Relaxed structures from a DFT study of these cases:
- an O vacancy with added 2 H near the interface of amorphous SiO2 on amorphous InGaZnO4 (model 2)
- an O vacancy near the interface of amorphous SiO2 on amorphous InGaZnO4 (model 2)

They can include metastable forms and reference structures, such as a clean host or a free molecule. Learned potentials proposed many of the starting structures, and made any amorphous part.

A periodic cell (Ga20H2In20O149Si35Zn20), relaxed in r2SCAN:
246
Lattice="11 0 0 0 11 0 0 0 26.7144" pbc="T T T"
O 6.984 1.443 0.134
In 8.408 5.771 0.099
O 3.524 9.043 0.14
In 10.994 9.024 0.071
Zn 9.028 1.15 0.236
O 7.256 3.941 0.537
Zn 10.729 3.506 0.625
O 6.733 6.904 0.758
O 6.786 9.477 0.908
Zn 5.898 0.175 0.983
O 9.743 10.535 0.995
Ga 2.551 10.504 1.118
Zn 2.663 7.548 1.232
O 9.729 7.796 1.295
Zn 2.357 2.534 1.739
O 3.962 6.234 1.69
O 4.235 0.033 1.802
O 9.537 2.393 1.79
O 1.446 9.158 1.817
O 1.021 4.058 2.025
O 9.085 5.313 2.103
O 1.628 0.832 2.17
In 8.482 9.22 2.268
Zn 10.703 6.553 2.366
Zn 10.564 0.715 2.455
In 7.894 3.423 2.591
In 5.723 6.652 2.597
O 1.488 6.819 2.942
O 3.544 3.318 2.964
In 2.84 5.232 3.189
O 6.602 1.983 3.362
O 7.471 7.629 3.463
Ga 4.567 10.248 3.472
O 8.939 10.805 3.543
O 6.751 5.054 3.643
Ga 1.631 8.574 3.644
O 3.536 8.741 3.712
In 0.059 3.599 3.805
Ga 8.491 5.97 3.843
O 6.368 10.174 3.763
Zn 4.817 2.379 4.024
Zn 1.916 0.815 4.275
O 0.159 1.626 4.255
Ga 7.361 0.654 4.435
O 9.142 4.055 4.409
O 4.436 6.243 4.42
O 10.067 6.723 4.432
O 3.86 0.612 4.497
O 0.917 9.999 4.622
O 1.542 4.628 5.081
Zn 6.885 8.668 5.121
Zn 10.083 0.079 5.157
Ga 5.728 5.126 5.33
Ga 3.718 7.701 5.461
O 1.791 7.763 5.547
O 4.564 3.629 5.598
O 8.629 1.33 5.655
O 5.029 8.999 5.968
Ga 2.763 3.602 6.136
In 0.246 6.32 6.126
O 6.646 6.717 6.123
O 8.309 9.558 6.103
O 6.172 0.95 6.235
O 2.359 1.784 6.285
In 9.031 3.232 6.418
O 7.039 4.209 6.406
In 4.299 0.06 6.519
Ga 1.087 9.466 6.467
O 10.982 10.956 6.936
O 3.973 6.661 7.039
O 9.55 5.293 7.124
Zn 7.854 0.375 7.294
Zn 6.144 2.674 7.264
Ga 7.733 5.779 7.319
O 2.688 9.867 7.267
Ga 0.886 1.469 7.418
O 10.886 3.006 7.42
O 10.868 8.305 7.447
Zn 5.57 7.732 7.491
Ga 9.048 8.826 7.581
O 2.799 4.099 7.896
O 8.035 2.259 8.134
O 1.063 6.083 8.186
Ga 2.964 5.935 8.366
O 8.204 7.385 8.352
O 4.415 0.601 8.593
Zn 10.995 4.49 8.673
O 8.367 10.111 8.789
Zn 3.331 2.491 8.871
O 5.388 3.048 8.996
O 1.66 1.418 9.093
O 7.178 5.232 9.062
O 5.418 8.725 9.051
Ga 0.655 7.8 9.231
In 3.539 9.694 9.177
O 2.565 7.735 9.564
Ga 8.591 2.685 9.815
O 4.142 5.73 9.824
Ga 8.706 6.156 9.81
Ga 5.638 4.631 9.908
O 0.486 9.553 10.047
Zn 9.825 10.564 10.025
O 9.953 1.496 10.169
O 9.484 4.369 10.15
O 10.326 7.041 10.239
In 7.03 8.94 10.298
In 5.268 1.326 10.428
Ga 0.685 1.981 10.522
O 1.04 3.799 10.839
O 3.681 2.623 10.856
O 7.341 2.134 11.099
Ga 3.682 7.063 11.145
O 3.487 10.57 11.065
O 7.879 7.114 11.17
O 6.089 10.608 11.317
O 8.728 9.727 11.528
Ga 2.735 3.899 11.673
O 5.902 4.723 11.733
In 1.563 10.101 11.744
Zn 10.582 4.666 11.915
O 5.295 7.849 11.859
O 0.899 1.086 12.1
In 9.666 7.931 12.238
O 2.97 5.67 12.259
O 2.703 8.252 12.305
In 7.629 0.384 12.444
Zn 6.901 3.37 12.664
In 6.691 6.394 12.749
In 4.397 9.626 12.764
O 10.787 6.288 12.861
Zn 1.46 7.048 13.216
O 0.299 9.046 13.312
O 2.579 3.401 13.447
O 6.173 1.819 13.488
O 8.075 4.717 13.501
O 10.334 3.443 13.603
O 8.179 7.563 13.819
O 2.428 10.499 13.799
O 8.983 0.736 13.853
In 0.944 2.079 13.896
O 5.61 10.455 14.197
In 3.436 5.068 14.288
O 5.28 6.182 14.366
Si 1.131 9.852 14.489
Si 9.155 4.074 14.556
Si 5.611 0.972 14.762
O 0.153 0.057 15.008
O 4.153 1.509 15.242
O 2.185 6.503 15.168
Si 9.511 10.993 15.153
Si 8.188 8.093 15.346
O 8.934 9.51 15.332
O 8.262 3.019 15.412
O 4.066 8.236 15.54
O 9.822 4.989 15.736
Si 5.312 7.201 15.655
O 1.627 2.405 15.755
O 6.625 8.085 15.797
O 1.456 8.921 15.759
O 6.589 1.136 16.06
Si 2.573 7.809 16.078
Si 3.154 2.37 16.153
O 3.828 3.956 16.169
O 9.181 0.804 16.505
Si 7.967 1.867 16.5
O 8.931 7.249 16.489
O 5.069 6.17 16.883
Si 9.357 5.808 17.058
Si 4.588 4.734 17.431
O 3.192 1.927 17.699
O 2.695 7.736 17.687
O 8.111 5.102 17.822
O 5.824 3.858 17.908
O 7.942 2.46 18.003
O 10.502 6.038 18.169
O 0.808 0.708 18.355
H 5.114 8.169 18.386
Si 7.333 3.863 18.506
O 3.572 4.956 18.64
Si 2.01 1.752 18.785
Si 3.739 8.181 18.881
O 1.374 3.166 19.233
O 9.886 9.705 19.23
O 3.501 9.665 19.451
Si 10.98 10.897 19.505
Si 10.877 6.39 19.715
H 1.16 7.07 19.709
O 2.807 1.131 20.052
O 7.317 3.953 20.115
O 3.513 7.133 20.1
Si 3.704 5.533 20.161
O 10.172 1.024 20.372
O 9.797 7.376 20.45
O 1.139 10.164 20.396
O 0 4.983 20.542
Si 2.692 10.585 20.501
Si 9.362 8.923 20.602
Si 1.226 3.927 20.657
O 5.175 5.29 20.736
O 2.572 4.775 21.011
O 7.771 8.991 20.973
Si 6.431 4.505 21.363
O 7.897 0.492 21.797
Si 9.526 0.51 21.773
O 1.057 2.798 21.799
O 9.945 9.899 21.82
O 3.21 10.503 22.006
O 5.834 3.281 22.235
Si 7.299 10.006 22.183
O 7.291 5.509 22.265
O 5.7 9.918 22.263
O 10.103 1.448 22.948
Si 4.45 10.619 23.014
Si 0.505 2.234 23.196
O 4.923 1.112 23.389
O 9.583 4.975 23.412
O 8.811 7.402 23.375
Si 8.234 5.885 23.529
Si 5.311 2.654 23.612
O 7.883 9.752 23.683
O 1.434 1.216 24.063
O 3.945 3.359 24.189
O 0.459 3.472 24.214
O 0.918 5.998 24.281
Si 8.882 8.671 24.383
O 3.961 9.907 24.369
Si 10.757 4.881 24.494
O 6.469 2.856 24.742
O 3.193 7.36 24.789
O 10.324 9.163 24.841
O 7.539 5.654 24.94
Si 2.041 6.377 25.386
Si 4.007 8.648 25.37
O 5.579 8.27 25.463
Si 1.225 1.265 25.683
Si 3.467 3.531 25.724
O 8.16 8.211 25.789
O 2.753 4.967 25.908
O 10.226 4.89 26.049
O 10.8 1.828 26.205
O 2.39 2.37 26.279
O 1.546 10.803 26.281
Si 6.378 2.913 26.366
O 1.295 7.145 26.597
Si 6.741 8.243 26.553
O 4.774 3.19 26.666

A periodic cell (Ga20H2In20O149Si35Zn20), relaxed in r2SCAN:
246
Lattice="11 0 0 0 11 0 0 0 26.7144" pbc="T T T"
O 6.97 1.394 0.108
In 8.393 5.718 0.073
In 10.996 9.018 0.069
O 3.52 9.051 0.105
Zn 9.015 1.133 0.23
O 7.258 3.887 0.49
Zn 10.72 3.49 0.623
O 6.741 6.869 0.746
O 6.784 9.438 0.91
Zn 5.889 0.13 0.968
O 9.742 10.527 0.993
Ga 2.553 10.5 1.121
Zn 2.666 7.551 1.215
O 9.741 7.799 1.3
Zn 2.345 2.54 1.746
O 3.967 6.248 1.688
O 4.234 0.018 1.804
O 9.52 2.379 1.775
O 1.457 9.149 1.812
O 1.005 4.059 2.022
O 9.072 5.301 2.081
O 1.627 0.831 2.169
In 8.491 9.216 2.269
Zn 10.708 6.539 2.351
Zn 10.558 0.718 2.453
In 7.887 3.419 2.576
In 5.728 6.662 2.594
O 1.49 6.819 2.939
O 3.543 3.329 2.956
In 2.849 5.245 3.193
O 6.598 1.99 3.362
O 7.475 7.63 3.462
Ga 4.566 10.253 3.486
O 8.94 10.809 3.542
O 6.748 5.057 3.637
Ga 1.629 8.575 3.643
O 3.532 8.748 3.718
In 0.066 3.613 3.818
Ga 8.492 5.965 3.829
O 6.369 10.18 3.764
Zn 4.814 2.391 4.024
O 0.158 1.635 4.249
Zn 1.913 0.82 4.275
Ga 7.362 0.661 4.432
O 9.137 4.056 4.396
O 4.439 6.258 4.422
O 10.073 6.712 4.415
O 3.857 0.625 4.498
O 0.913 10.005 4.62
O 1.546 4.643 5.082
Zn 6.888 8.675 5.125
Zn 10.082 0.091 5.159
Ga 5.731 5.14 5.33
Ga 3.717 7.717 5.463
O 1.788 7.775 5.549
O 4.563 3.645 5.594
O 8.625 1.341 5.653
O 5.027 9.02 5.965
Ga 2.765 3.618 6.14
In 0.244 6.34 6.126
O 6.642 6.735 6.128
O 8.311 9.57 6.103
O 6.168 0.97 6.244
O 2.358 1.801 6.286
In 9.024 3.247 6.411
O 7.037 4.228 6.412
In 4.294 0.086 6.527
Ga 1.088 9.485 6.47
O 10.988 10.979 6.936
O 3.968 6.686 7.046
O 9.547 5.314 7.114
Zn 7.849 0.394 7.297
Zn 6.14 2.694 7.277
Ga 7.73 5.8 7.327
O 2.688 9.886 7.272
Ga 0.887 1.495 7.425
O 10.883 3.03 7.409
Zn 5.564 7.759 7.494
O 10.869 8.332 7.458
Ga 9.048 8.847 7.588
O 2.795 4.125 7.896
O 8.036 2.284 8.132
O 1.059 6.112 8.193
Ga 2.958 5.96 8.372
O 8.206 7.405 8.358
O 4.405 0.636 8.6
Zn 10.98 4.522 8.657
O 8.371 10.137 8.791
Zn 3.324 2.533 8.894
O 5.378 3.083 9.005
O 5.419 8.764 9.046
O 1.655 1.461 9.103
O 7.174 5.257 9.072
Ga 0.653 7.832 9.246
In 3.536 9.727 9.187
O 2.561 7.771 9.577
Ga 8.596 2.723 9.808
O 4.125 5.759 9.835
Ga 8.7 6.188 9.825
Ga 5.628 4.667 9.918
Zn 9.831 10.597 10.023
O 9.495 4.405 10.143
O 0.489 9.585 10.071
O 9.956 1.532 10.176
O 10.322 7.074 10.254
In 7.025 8.966 10.307
In 5.257 1.359 10.439
Ga 0.686 2.029 10.537
O 3.681 2.67 10.883
O 1.055 3.842 10.859
O 7.342 2.179 11.084
O 3.487 10.616 11.071
Ga 3.671 7.104 11.156
O 7.875 7.146 11.186
O 6.098 10.644 11.312
O 8.736 9.758 11.529
Ga 2.747 3.954 11.708
O 5.885 4.774 11.743
O 5.293 7.893 11.848
In 1.564 10.149 11.769
Zn 10.609 4.727 11.914
O 0.901 1.134 12.114
O 2.976 5.73 12.286
In 9.665 7.967 12.252
O 2.706 8.304 12.323
In 7.65 0.432 12.419
Zn 6.891 3.414 12.646
In 6.673 6.443 12.774
In 4.4 9.667 12.762
O 10.807 6.34 12.88
Zn 1.45 7.149 13.286
O 0.317 9.075 13.368
O 6.197 1.841 13.454
O 2.556 3.495 13.486
O 8.056 4.763 13.493
O 10.313 3.481 13.582
O 8.183 7.603 13.833
O 2.43 10.555 13.812
O 8.981 0.765 13.851
In 0.935 2.142 13.905
O 5.593 10.495 14.199
In 3.407 5.176 14.332
O 5.26 6.29 14.4
Si 9.134 4.107 14.536
Si 1.143 9.919 14.528
Si 5.603 1.021 14.73
O 0.151 0.127 15.015
O 4.151 1.616 15.147
Si 9.511 0.035 15.156
O 2.2 6.621 15.271
O 8.97 9.541 15.344
O 8.242 3.049 15.389
Si 8.208 8.131 15.362
O 4.084 8.344 15.613
O 9.804 5.012 15.717
Si 5.316 7.294 15.711
O 1.622 2.459 15.766
O 6.655 8.143 15.828
O 1.479 9.038 15.83
O 6.557 1.185 16.045
Si 3.162 2.424 16.118
O 3.808 4.02 16.189
Si 2.602 7.937 16.18
O 9.153 0.843 16.504
Si 7.939 1.905 16.482
O 8.961 7.281 16.497
O 5.054 6.242 16.915
Si 9.348 5.821 17.044
Si 4.559 4.812 17.45
O 3.256 1.861 17.619
O 8.083 5.14 17.803
O 2.721 7.933 17.799
O 5.78 3.921 17.94
O 7.901 2.504 17.983
O 10.508 5.986 18.149
O 0.855 0.596 18.293
Si 7.302 3.906 18.496
O 3.524 5.049 18.641
O 5.119 8.593 18.601
Si 2.124 1.564 18.729
Si 3.589 8.395 19.131
H 5.815 8.781 19.239
O 9.879 9.621 19.186
O 1.556 2.97 19.284
Si 0.012 10.788 19.436
Si 10.907 6.282 19.697
H 1.193 6.953 19.698
O 2.989 0.747 19.828
O 7.314 3.975 20.107
Si 3.69 5.575 20.177
O 3.467 7.172 20.209
O 10.248 0.931 20.323
O 1.144 9.991 20.3
O 9.841 7.285 20.444
Si 2.748 10.23 20.373
O 0.053 4.835 20.458
Si 1.312 3.817 20.64
Si 9.395 8.835 20.569
O 5.179 5.33 20.709
O 7.792 8.919 20.93
O 2.603 4.737 21.018
Si 6.416 4.522 21.348
O 7.95 0.43 21.726
Si 9.58 0.435 21.72
O 1.148 2.707 21.8
O 9.972 9.816 21.783
O 3.222 10.304 21.915
Si 7.334 9.96 22.136
O 5.801 3.303 22.214
O 5.731 9.89 22.184
O 7.285 5.517 22.251
O 10.143 1.38 22.895
Si 4.447 10.557 22.924
O 4.858 1.087 23.233
Si 0.533 2.175 23.18
O 9.581 4.949 23.387
O 8.831 7.378 23.371
Si 8.238 5.866 23.511
Si 5.268 2.609 23.557
O 7.892 9.72 23.645
O 1.445 1.173 24.077
O 3.912 3.302 24.171
O 0.445 3.431 24.173
O 0.921 5.961 24.27
O 4.008 9.883 24.317
Si 8.889 8.651 24.373
Si 10.757 4.844 24.469
O 6.426 2.764 24.699
O 3.185 7.352 24.768
O 10.323 9.158 24.836
O 7.532 5.624 24.915
Si 4.012 8.637 25.342
Si 2.042 6.359 25.37
O 5.577 8.236 25.461
Si 1.215 1.248 25.692
Si 3.458 3.504 25.709
O 8.158 8.193 25.773
O 2.767 4.952 25.888
O 10.222 4.855 26.024
O 10.787 1.815 26.195
O 2.373 2.361 26.283
Si 6.366 2.86 26.327
O 1.532 10.788 26.293
Si 6.744 8.211 26.547
O 4.769 3.161 26.642
O 1.298 7.127 26.584

A periodic cell (Ga20H2In20O149Si35Zn20, charge +1, net moment 1 μB), relaxed in r2SCAN:
246
Lattice="11 0 0 0 11 0 0 0 26.7144" pbc="T T T"
O 6.971 1.43 0.141
In 8.373 5.725 0.063
In 0.008 9.031 0.1
O 3.527 9.057 0.15
Zn 9.013 1.18 0.236
O 7.243 3.918 0.541
Zn 10.727 3.519 0.62
O 6.732 6.883 0.761
Zn 5.876 0.139 0.933
O 6.786 9.456 0.919
Ga 2.56 10.512 1.131
O 9.721 10.573 1.059
Zn 2.669 7.555 1.23
O 9.753 7.855 1.352
Zn 2.351 2.547 1.718
O 3.958 6.23 1.686
O 4.243 0.039 1.817
O 9.541 2.401 1.798
O 1.453 9.174 1.832
O 1.017 4.065 2.025
O 9.08 5.327 2.083
O 1.634 0.844 2.198
In 8.452 9.209 2.3
Zn 10.706 6.547 2.357
Zn 10.58 0.738 2.477
In 7.896 3.426 2.591
In 5.721 6.637 2.59
O 1.491 6.828 2.935
O 3.514 3.31 2.983
In 2.833 5.237 3.184
O 6.608 2.008 3.407
O 7.466 7.625 3.468
Ga 4.596 10.245 3.479
O 9.007 10.832 3.547
O 6.759 5.054 3.637
Ga 1.63 8.575 3.649
O 3.541 8.753 3.723
In 0.071 3.597 3.809
Ga 8.498 5.968 3.833
O 6.413 10.184 3.765
Zn 4.804 2.387 4.019
O 0.143 1.611 4.249
Zn 1.928 0.832 4.315
O 9.148 4.039 4.401
O 4.44 6.238 4.413
O 10.075 6.708 4.427
O 3.888 0.602 4.517
Ga 7.312 0.687 4.501
O 0.889 9.998 4.633
O 1.544 4.638 5.076
Zn 6.91 8.647 5.138
Zn 10.064 10.994 5.192
Ga 5.735 5.125 5.322
Ga 3.731 7.7 5.453
O 1.8 7.767 5.54
O 4.576 3.623 5.609
O 8.664 1.29 5.677
O 5.058 8.997 5.959
O 8.41 9.533 6.03
Ga 2.767 3.616 6.127
In 0.247 6.314 6.133
O 6.647 6.716 6.115
O 6.215 0.943 6.24
O 2.329 1.801 6.233
In 9.05 3.248 6.419
O 7.053 4.207 6.386
In 4.338 0.033 6.529
Ga 1.108 9.45 6.473
O 10.994 10.965 6.918
O 3.977 6.662 7.028
O 9.553 5.299 7.11
Zn 6.138 2.703 7.261
Ga 7.743 5.784 7.308
O 2.703 9.871 7.262
Zn 7.873 0.407 7.357
Ga 0.891 1.488 7.408
O 10.892 3.021 7.424
O 10.885 8.31 7.447
Zn 5.572 7.716 7.501
Ga 9.062 8.821 7.572
O 2.803 4.099 7.889
O 8.03 2.286 8.125
O 1.069 6.079 8.183
O 8.202 7.391 8.334
Ga 2.969 5.944 8.364
O 4.427 0.612 8.579
Zn 0.045 4.475 8.727
O 8.375 10.112 8.758
Zn 3.345 2.498 8.867
O 5.39 3.055 8.994
O 7.181 5.236 9.042
O 5.424 8.754 9.027
O 1.678 1.419 9.07
Ga 0.662 7.803 9.236
In 3.537 9.703 9.185
O 2.57 7.739 9.553
Ga 8.595 2.686 9.822
O 4.156 5.744 9.81
Ga 8.709 6.154 9.801
Ga 5.648 4.641 9.906
O 0.486 9.56 10.036
Zn 9.81 10.555 10.04
O 9.965 1.49 10.116
O 9.48 4.367 10.151
O 10.321 7.046 10.223
In 7 8.917 10.328
In 5.266 1.33 10.442
Ga 0.691 1.971 10.503
O 3.676 2.63 10.841
O 1.034 3.803 10.79
O 7.344 2.122 11.092
Ga 3.689 7.063 11.145
O 3.483 10.582 11.064
O 7.878 7.099 11.163
O 6.077 10.607 11.31
O 8.708 9.717 11.516
Ga 2.723 3.906 11.659
O 5.912 4.718 11.724
In 1.558 10.101 11.742
O 5.307 7.86 11.84
Zn 10.575 4.652 11.921
O 0.893 1.089 12.084
O 2.976 5.669 12.246
In 9.664 7.925 12.237
O 2.708 8.252 12.296
In 7.597 0.364 12.471
Zn 6.916 3.368 12.662
O 10.798 6.287 12.839
In 6.696 6.385 12.754
In 4.383 9.625 12.776
Zn 1.465 7.047 13.222
O 0.299 9.044 13.298
O 2.557 3.401 13.424
O 6.153 1.831 13.478
O 8.084 4.719 13.49
O 10.335 3.443 13.596
O 8.988 0.735 13.834
O 8.181 7.561 13.809
O 2.424 10.497 13.789
In 0.936 2.07 13.894
O 5.631 10.465 14.174
In 3.429 5.052 14.288
O 5.27 6.178 14.349
Si 1.126 9.848 14.482
Si 9.159 4.077 14.555
Si 5.605 0.98 14.759
O 0.149 0.056 14.994
Si 9.506 10.994 15.143
O 4.142 1.494 15.24
O 2.185 6.501 15.153
Si 8.187 8.091 15.339
O 8.924 9.513 15.313
O 8.261 3.018 15.397
O 4.062 8.236 15.52
Si 5.306 7.195 15.643
O 1.624 2.403 15.746
O 9.822 4.992 15.732
O 1.451 8.914 15.747
O 6.622 8.076 15.781
O 6.587 1.145 16.05
Si 2.572 7.806 16.07
Si 3.147 2.359 16.158
O 3.824 3.944 16.164
O 9.178 0.806 16.492
Si 7.967 1.872 16.494
O 8.937 7.253 16.479
O 5.054 6.164 16.866
Si 9.354 5.812 17.056
Si 4.583 4.729 17.426
O 3.18 1.916 17.701
O 2.695 7.734 17.676
O 8.099 5.108 17.807
O 5.82 3.856 17.901
O 7.945 2.467 17.995
O 10.491 6.038 18.174
O 0.795 0.703 18.364
H 5.11 8.167 18.379
Si 7.329 3.867 18.498
O 3.568 4.952 18.634
Si 2.001 1.744 18.794
Si 3.735 8.179 18.875
O 1.37 3.161 19.238
O 9.872 9.703 19.248
O 3.493 9.661 19.449
Si 10.971 10.892 19.517
Si 10.873 6.39 19.72
H 1.155 7.071 19.705
O 2.798 1.123 20.059
O 7.316 3.957 20.107
O 3.505 7.131 20.092
Si 3.701 5.532 20.155
O 10.168 1.019 20.39
O 1.13 10.154 20.402
O 0.001 4.982 20.548
O 9.797 7.372 20.466
Si 2.684 10.574 20.503
Si 9.359 8.917 20.62
Si 1.227 3.926 20.66
O 5.175 5.297 20.728
O 2.575 4.771 21.011
O 7.769 8.98 20.999
Si 6.436 4.521 21.353
O 7.896 0.485 21.828
Si 9.524 0.504 21.791
O 1.058 2.801 21.808
O 9.941 9.892 21.843
O 3.2 10.487 22.011
O 5.843 3.308 22.247
O 7.306 5.536 22.238
Si 7.294 9.998 22.201
O 5.695 9.916 22.278
O 10.104 1.446 22.964
Si 4.441 10.623 23.012
Si 0.505 2.234 23.2
O 4.903 1.125 23.369
O 9.579 4.959 23.41
O 8.855 7.396 23.405
Si 8.24 5.886 23.512
Si 5.301 2.661 23.603
O 7.864 9.731 23.709
O 1.431 1.213 24.075
O 3.937 3.366 24.193
O 0.465 3.469 24.228
O 0.908 6.006 24.291
Si 8.881 8.67 24.404
O 3.966 9.924 24.384
Si 10.755 4.878 24.489
O 6.453 2.84 24.748
O 3.183 7.372 24.805
O 7.514 5.644 24.909
O 10.3 9.214 24.893
Si 2.032 6.383 25.392
Si 4.006 8.658 25.374
O 5.576 8.269 25.476
Si 1.212 1.267 25.689
Si 3.455 3.536 25.724
O 8.168 8.179 25.809
O 2.743 4.972 25.918
O 10.215 4.891 26.047
O 10.786 1.826 26.218
O 2.375 2.376 26.291
O 1.528 10.81 26.312
Si 6.357 2.897 26.366
O 1.287 7.152 26.609
Si 6.743 8.222 26.558
O 4.756 3.183 26.676

A periodic cell (Ga20H2In20O149Si35Zn20, charge +4), relaxed in r2SCAN:
246
Lattice="11 0 0 0 11 0 0 0 26.7144" pbc="T T T"
O 3.506 8.997 0.048
O 7.01 1.412 0.091
In 0.03 8.986 0.051
Zn 9.05 1.107 0.235
In 8.502 5.776 0.156
O 7.308 3.928 0.503
Zn 10.753 3.463 0.626
O 6.809 6.909 0.737
O 6.769 9.463 0.9
Zn 5.935 0.191 1.031
O 9.77 10.476 0.961
Ga 2.572 10.465 1.118
Zn 2.665 7.505 1.199
O 9.723 7.702 1.193
O 3.998 6.235 1.68
O 9.546 2.35 1.757
Zn 2.352 2.506 1.827
O 1.467 9.107 1.785
O 4.247 10.976 1.784
O 1.028 4.033 2.019
O 9.135 5.268 2.124
O 1.629 0.788 2.154
In 8.5 9.181 2.228
Zn 10.725 6.546 2.372
Zn 10.576 0.69 2.455
In 7.926 3.412 2.582
In 5.763 6.652 2.577
O 1.513 6.808 2.93
O 3.56 3.322 2.999
In 2.883 5.245 3.199
O 6.614 1.961 3.296
O 7.508 7.622 3.449
Ga 4.577 10.241 3.479
O 8.967 10.783 3.5
O 6.779 5.056 3.649
Ga 1.648 8.565 3.64
O 3.542 8.74 3.719
In 0.091 3.61 3.826
O 6.382 10.169 3.756
Ga 8.518 5.958 3.857
Zn 4.859 2.382 4.038
O 0.177 1.628 4.248
Zn 1.926 0.802 4.271
Ga 7.402 0.644 4.366
O 9.164 4.062 4.42
O 4.467 6.261 4.43
O 10.095 6.729 4.422
O 3.871 0.623 4.478
O 0.921 9.995 4.608
Zn 10.085 0.086 5.145
O 1.566 4.649 5.088
Zn 6.9 8.67 5.114
Ga 5.759 5.162 5.339
Ga 3.735 7.718 5.463
O 8.62 1.351 5.611
O 4.612 3.64 5.618
O 1.806 7.776 5.556
O 5.034 9.03 5.974
Ga 2.796 3.602 6.103
In 0.27 6.351 6.125
O 8.332 9.581 6.072
O 6.663 6.78 6.16
O 6.152 1.004 6.252
O 2.373 1.793 6.273
In 9.014 3.262 6.406
O 7.055 4.278 6.449
In 4.298 0.095 6.507
Ga 1.105 9.492 6.457
O 10.987 10.98 6.93
O 3.983 6.697 7.071
Zn 7.832 0.423 7.239
O 9.558 5.369 7.171
Zn 6.111 2.732 7.259
O 2.695 9.905 7.272
Ga 0.883 1.511 7.383
O 10.866 3.043 7.417
Ga 7.732 5.845 7.363
Zn 5.549 7.806 7.513
O 10.895 8.34 7.473
Ga 9.087 8.875 7.543
O 2.803 4.087 7.873
O 8.025 2.31 8.114
O 1.101 6.146 8.24
Ga 2.977 5.891 8.339
O 8.211 7.493 8.427
O 4.404 0.665 8.61
Zn 10.974 4.562 8.627
O 8.421 10.2 8.736
Zn 3.329 2.498 8.863
O 5.42 3.105 9.04
O 1.634 1.464 9.077
O 7.152 5.345 9.127
O 5.395 8.767 9.111
In 3.511 9.787 9.187
Ga 0.675 7.861 9.258
O 2.582 7.858 9.673
Ga 8.588 2.776 9.769
Ga 5.618 4.697 9.938
O 4.053 5.708 9.882
Ga 8.714 6.238 9.854
Zn 9.937 10.646 9.901
In 7.147 9.034 10.143
O 0.56 9.626 10.071
O 9.915 1.571 10.197
O 9.471 4.452 10.163
O 10.347 7.12 10.308
In 5.271 1.385 10.431
Ga 0.657 2.089 10.469
O 1.031 3.903 10.812
O 3.667 2.684 10.867
O 7.366 2.236 11.099
Ga 3.649 7.172 11.114
O 3.51 10.692 11.104
O 7.874 7.202 11.235
O 6.173 10.654 11.3
O 8.808 9.825 11.447
Ga 2.739 4.03 11.582
O 5.824 4.808 11.82
In 1.581 10.232 11.807
Zn 10.582 4.74 11.892
O 5.241 7.835 11.889
O 0.854 1.187 12.038
O 2.86 5.832 12.235
In 7.811 0.502 12.298
In 9.614 8.027 12.251
O 2.697 8.447 12.474
In 4.603 9.716 12.595
Zn 6.831 3.413 12.655
In 6.641 6.476 12.779
O 10.702 6.346 12.94
Zn 1.372 7.15 12.954
O 0.146 9.198 13.329
O 6.222 1.78 13.415
O 2.588 3.556 13.397
O 10.328 3.337 13.542
O 8.022 4.672 13.644
In 1.125 2.071 13.861
O 8.041 7.634 13.939
O 2.017 10.927 14.004
O 8.339 0.189 14.206
In 3.414 5.215 14.201
O 5.319 10.498 14.331
Si 9.178 3.932 14.511
O 5.133 6.437 14.525
Si 0.802 10.052 14.55
Si 5.531 1.05 14.684
O 4.094 1.777 14.985
O 10.768 0.105 15.224
O 2.095 6.529 15.219
O 8.426 2.873 15.495
Si 8.026 8.021 15.491
Si 9.191 10.779 15.456
O 9.952 4.829 15.718
O 1.647 2.64 15.776
Si 5.123 7.459 15.797
O 3.841 8.487 15.85
O 1.217 9.019 15.779
O 9.04 9.208 15.834
Si 2.347 7.929 15.888
O 6.488 8.253 15.983
O 6.333 1.376 16.1
Si 3.2 2.523 16.058
O 3.948 4.081 16.232
Si 7.796 1.854 16.565
O 8.53 6.865 16.563
O 8.774 0.596 16.798
Si 9.562 5.743 16.919
O 4.729 6.529 17.087
Si 4.671 4.963 17.402
O 3.299 1.801 17.52
O 6.185 4.547 17.74
H 1.153 7.006 17.841
O 2.013 7.587 17.788
O 10.814 6.147 17.976
O 1.021 0.226 18.117
O 7.793 2.58 18.055
O 8.815 5.023 18.418
Si 2.097 1.439 18.505
Si 7.394 3.993 18.638
O 3.689 4.884 18.701
O 1.365 2.756 19.08
O 10.111 9.207 19.092
Si 2.572 8.242 19.185
Si 0.172 10.418 19.236
O 3.866 9.178 19.334
Si 10.103 5.655 19.417
O 2.938 0.785 19.759
O 1.597 9.422 19.901
O 7.098 4.142 20.189
O 10.854 4.51 20.216
Si 3.566 5.248 20.234
O 10.696 0.507 20.298
O 2.717 6.92 20.255
O 9.786 6.937 20.31
Si 3.141 10.338 20.31
Si 1.121 3.492 20.496
Si 9.447 8.534 20.512
O 2.38 4.463 20.906
O 7.883 8.705 20.865
O 4.93 5.478 20.981
H 2.463 7.117 21.181
O 8.235 0.184 21.363
Si 6.271 4.636 21.522
Si 9.831 0.079 21.647
O 10.222 9.443 21.64
O 1.037 2.446 21.675
O 3.406 10.295 21.841
Si 7.465 9.867 21.996
O 5.864 9.893 22.093
O 5.693 3.337 22.244
O 7.182 5.619 22.349
O 10.269 1.02 22.846
Si 4.628 10.524 22.952
O 4.993 1.054 23.232
Si 0.529 2.007 23.167
O 9.556 5.017 23.325
O 8.813 7.435 23.326
O 8.093 9.814 23.48
Si 5.283 2.599 23.634
Si 8.237 5.937 23.577
O 0.286 3.348 23.962
O 1.543 1.169 24.088
O 3.897 3.216 24.206
O 0.97 5.836 24.202
O 4.069 9.781 24.229
Si 8.948 8.7 24.35
Si 10.733 4.786 24.411
O 6.47 2.825 24.706
O 3.179 7.303 24.679
O 10.415 9.115 24.777
O 7.602 5.711 24.997
Si 2.052 6.302 25.337
Si 4.025 8.556 25.319
O 5.588 8.17 25.434
Si 1.263 1.227 25.718
O 8.138 8.368 25.709
Si 3.484 3.474 25.764
O 2.802 4.927 25.879
O 10.241 4.784 25.963
O 10.817 1.801 26.138
O 2.398 2.342 26.314
O 1.57 10.756 26.275
Si 6.423 2.892 26.358
O 1.306 7.087 26.526
Si 6.754 8.243 26.532
O 4.816 3.158 26.657
